Relaxed point defects in PtSiS4SbBr3 (P-1)

Each is one defect in a periodic cell, named by the atoms that it adds and removes. Nearby atoms may have rearranged, and its site needn't be the most stable one. Unless it was free, the lattice is the bulk crystal's, which may come from another functional.

B in place of one Si atom (BBr18Pt6S24Sb6Si5, charge -1), loosely relaxed in r2SCAN+rVV10:
60
Lattice="0.0037 -11.8105 -0.0609 -10.2334 -5.9021 0.0052 0.045 -5.6913 -12.7117" pbc="T T T"
Si -6.763 -20.513 -12.664
Pt -1.671 -17.417 -12.691
Si -3.382 -14.604 -12.655
Pt -8.478 -11.521 -12.639
S -10.185 -18.922 -11.777
S -6.809 -18.551 -11.527
S -3.369 -18.561 -11.502
S -8.511 -15.534 -11.481
S -5.161 -15.509 -11.457
S -6.761 -12.659 -11.465
S -3.347 -12.647 -11.512
S -1.609 -9.653 -11.475
S -4.96 -9.588 -11.415
S 0.035 -6.707 -11.404
S -8.207 -21.454 -11.292
S -1.906 -15.515 -11.295
Br -9.182 -16.69 -8.164
Br -2.348 -16.706 -8.161
Br -9.048 -20.429 -8.118
Br -5.616 -14.518 -8.093
Br -8.954 -12.756 -8.103
Br -2.144 -12.768 -8.133
Br -5.747 -10.768 -8.108
Br -2.203 -8.64 -8.074
Br -5.551 -6.862 -8.1
Sb -10.206 -18.587 -6.669
Sb -6.784 -12.671 -6.645
Sb -3.376 -6.791 -6.632
Sb -6.796 -16.639 -6.179
Sb -3.381 -10.733 -6.107
Sb 0.013 -4.82 -6.126
Br -4.628 -16.54 -4.715
Br -7.968 -14.799 -4.733
Br -8.046 -10.638 -4.663
Br -4.562 -8.9 -4.662
Br -1.002 -6.732 -4.654
Br -1.156 -2.977 -4.676
Br -4.411 -12.638 -4.636
Br -1.213 -10.655 -4.632
Br -7.811 -6.734 -4.636
S -8.573 -13.814 -1.439
S -1.686 -7.933 -1.434
S -0.01 -4.845 -1.351
S -5.144 -13.813 -1.341
S -6.821 -10.739 -1.334
S -3.417 -10.738 -1.282
S -5.12 -7.883 -1.315
S -8.574 -7.838 -1.304
S -3.407 -4.834 -1.312
S -1.693 -1.916 -1.289
S -6.84 -4.83 -1.238
S 0.002 -10.481 -1.08
B -0.004 -8.559 -0.636
Pt -8.552 -11.851 -0.109
Pt -5.136 -11.813 -0.051
Pt -1.685 -5.955 -0.104
Si -6.855 -8.849 -0.045
Pt -5.103 -5.899 -0.021
Si -3.382 -2.944 -0.02
Si -0.003 -2.928 -0.029

B in place of one Si atom (BBr18Pt6S24Sb6Si5, charge +1), loosely relaxed in r2SCAN+rVV10:
60
Lattice="0.0037 -11.8105 -0.0609 -10.2334 -5.9021 0.0052 0.045 -5.6913 -12.7117" pbc="T T T"
B -9.43 -20.476 -12.737
Pt -8.483 -17.557 -12.742
Si -6.937 -14.572 -12.729
Si -3.804 -14.575 -12.739
Pt -1.673 -11.772 -12.656
Pt -8.483 -11.591 -12.705
Pt -5.111 -11.603 -12.697
Si -3.317 -8.669 -12.712
Si -0.002 -8.672 -12.725
S -1.836 -15.234 -11.815
S -10.069 -18.896 -11.611
S -8.343 -21.432 -11.467
S -6.767 -18.606 -11.485
S -3.329 -18.521 -11.543
S -0.015 -6.678 -11.467
S -5.244 -15.598 -11.418
S -8.561 -15.54 -11.425
S -6.82 -12.691 -11.435
S -3.504 -12.709 -11.396
S -1.638 -9.707 -11.436
S -4.997 -9.605 -11.391
Br -2.289 -16.604 -8.289
Br -5.54 -18.602 -8.18
Br -9.172 -16.639 -8.093
Br -5.598 -14.487 -8.07
Br -8.951 -12.698 -8.114
Br -2.133 -12.706 -8.086
Br -5.715 -10.718 -8.088
Br -2.218 -8.585 -8.128
Br -9.029 -20.418 -8.041
Sb -3.342 -6.7 -6.707
Sb -10.191 -18.541 -6.609
Sb -6.78 -12.633 -6.64
Sb -6.772 -16.593 -6.15
Sb -3.35 -10.677 -6.133
Sb 0.018 -4.799 -6.116
Br -4.497 -8.752 -4.751
Br -4.58 -16.509 -4.714
Br -7.939 -14.736 -4.714
Br -4.413 -12.566 -4.662
Br -8.035 -10.607 -4.66
Br -1.022 -6.75 -4.664
Br -1.144 -2.957 -4.661
Br -1.188 -10.627 -4.63
Br -7.811 -6.693 -4.611
S -5.063 -13.853 -1.377
S -3.55 -10.742 -1.37
S -8.423 -13.837 -1.325
S -6.868 -10.769 -1.307
S -8.63 -7.913 -1.313
S -5.307 -7.863 -1.34
S -0.064 -4.969 -1.269
S -6.818 -4.852 -1.276
S -1.705 -1.939 -1.284
S -10.124 -16.366 -1.151
S -3.375 -4.947 -1.223
S -1.887 -8.231 -0.941
Si -6.667 -14.792 -0.054
Pt -5.153 -11.856 -0.065
Pt -1.721 -11.688 -0.114

B in place of one Si atom (BBr42Pt14S56Sb14Si13, atomic moments summing to 0.7 μB), relaxed in r2SCAN+rVV10:
140
Lattice="-6.8648 -6.1171 12.6745 -10.1922 0.2171 -12.6456 3.4586 -11.5976 -12.7541" pbc="T T T"
Sb -6.768 -10.511 -18.781
Br -7.798 -12.433 -17.329
Br -4.585 -10.436 -17.327
Br -7.918 -8.661 -17.325
S -11.629 -13.573 -14.099
S -8.412 -13.561 -14.015
S -5.069 -13.539 -14.026
S -10.192 -10.508 -13.964
S -6.801 -10.484 -13.989
S -3.405 -10.492 -13.995
S -0.035 -10.492 -14.005
S -8.551 -7.623 -13.98
S -5.155 -7.636 -14.009
S -10.236 -4.553 -13.932
S -6.84 -4.561 -13.946
Pt -11.908 -11.662 -12.786
Si -10.105 -14.509 -12.722
Si -6.734 -14.515 -12.723
Pt -8.481 -11.56 -12.713
Pt -5.097 -11.552 -12.721
Pt -1.709 -11.565 -12.732
Pt 1.695 -11.495 -12.717
Si -10.238 -8.624 -12.677
Si -6.834 -8.594 -12.706
Si -3.462 -8.595 -12.719
Si -0.15 -8.604 -12.739
Pt -8.537 -5.63 -12.674
Pt -5.132 -5.634 -12.702
Si -10.222 -2.639 -12.645
S -10.187 -12.611 -11.463
S -3.403 -12.63 -11.462
S 0.01 -12.617 -11.474
S -8.387 -15.464 -11.428
S -6.77 -12.614 -11.438
S -11.949 -9.65 -11.429
S -8.508 -9.578 -11.403
S -1.758 -9.577 -11.424
S -5.12 -9.55 -11.413
S 1.602 -9.485 -11.44
S -10.228 -6.721 -11.401
S -6.833 -6.697 -11.427
S -3.426 -6.698 -11.442
S -5.106 -3.651 -11.396
S -8.513 -3.62 -11.369
S -11.608 -15.439 -11.339
S -10.245 -0.72 -11.343
Br -9.135 -16.656 -8.111
Br -12.463 -14.551 -8.075
Br -5.635 -14.521 -8.1
Br -8.985 -12.76 -8.116
Br -2.167 -12.749 -8.122
Br -12.596 -10.787 -8.112
Br -5.779 -10.759 -8.106
Br 1.036 -10.745 -8.128
Br -9.055 -8.622 -8.058
Br -2.248 -8.622 -8.077
Br -12.397 -6.862 -8.062
Br 1.253 -6.857 -8.131
Br -5.581 -6.846 -8.08
Br -9.195 -4.854 -8.064
Br -2.368 -4.86 -8.092
Br -12.467 -2.688 -8.023
Br -5.641 -2.705 -8.039
Br -8.962 -0.923 -8.047
Sb -6.808 -12.681 -6.657
Sb 0.018 -12.675 -6.67
Sb -13.626 -12.692 -6.643
Sb -10.215 -6.776 -6.604
Sb -3.401 -6.768 -6.626
Sb -6.785 -0.854 -6.587
Sb -6.764 -16.629 -6.111
Sb -10.225 -10.724 -6.101
Sb -3.403 -10.721 -6.115
Sb -13.623 -4.818 -6.077
Sb -6.816 -4.806 -6.074
Sb 0.018 -4.826 -6.104
Br -7.95 -14.788 -4.674
Br -1.15 -14.789 -4.738
Br -4.431 -12.657 -4.671
Br -1.226 -10.649 -4.658
Br -4.56 -8.881 -4.662
Br -4.598 -16.576 -4.632
Br -11.24 -12.651 -4.647
Br -14.856 -10.662 -4.628
Br -8.043 -10.646 -4.649
Br -11.383 -8.888 -4.642
Br -14.643 -6.74 -4.618
Br -7.837 -6.725 -4.61
Br -1.011 -6.742 -4.648
Br -11.455 -4.737 -4.605
Br -4.628 -4.73 -4.627
Br -7.965 -2.953 -4.623
Br -1.128 -2.975 -4.644
Br -4.399 -0.834 -4.597
S -5.28 -13.843 -1.365
S -8.653 -13.743 -1.357
S -3.457 -10.794 -1.367
S -10.297 -10.695 -1.302
S -6.865 -10.721 -1.304
S -8.556 -7.878 -1.312
S -5.151 -7.873 -1.328
S -1.742 -7.884 -1.335
S -15.431 -7.762 -1.255
S -11.982 -7.833 -1.303
S -10.212 -4.819 -1.258
S -6.834 -4.817 -1.277
S -3.42 -4.804 -1.285
S -5.146 -1.959 -1.291
S -1.73 -1.879 -1.282
S -13.643 -4.805 -1.231
S -3.444 -16.285 -1.086
B -4.129 -14.723 -0.067
Pt -5.166 -11.836 -0.086
Si -3.432 -8.881 -0.062
Pt -8.592 -11.758 -0.045
Si -13.695 -8.775 -0.006
Si -10.267 -8.813 -0.019
Si -6.841 -8.841 -0.021
Pt -11.934 -5.858 0.014
Pt -8.525 -5.885 0.001
Pt -5.124 -5.883 -0.021
Pt -1.73 -5.873 -0.026
Si -6.822 -2.926 0.007
Si -3.426 -2.905 -0.006
Pt -15.367 -5.751 0.101
S -3.44 -13.161 0.949
S -6.903 -12.834 1.203
S -5.111 -9.861 1.237
S -3.433 -6.969 1.227
S -8.551 -9.777 1.274
S -6.811 -6.953 1.256
S -13.65 -6.898 1.278
S -10.24 -6.935 1.266
S -8.491 -3.9 1.309
S -5.109 -3.88 1.291
S -1.72 -3.878 1.281
Br -5.691 -8.836 4.594
Br -9.022 -7.053 4.614
Br -5.822 -5.067 4.596
Sb -6.833 -6.994 6.058
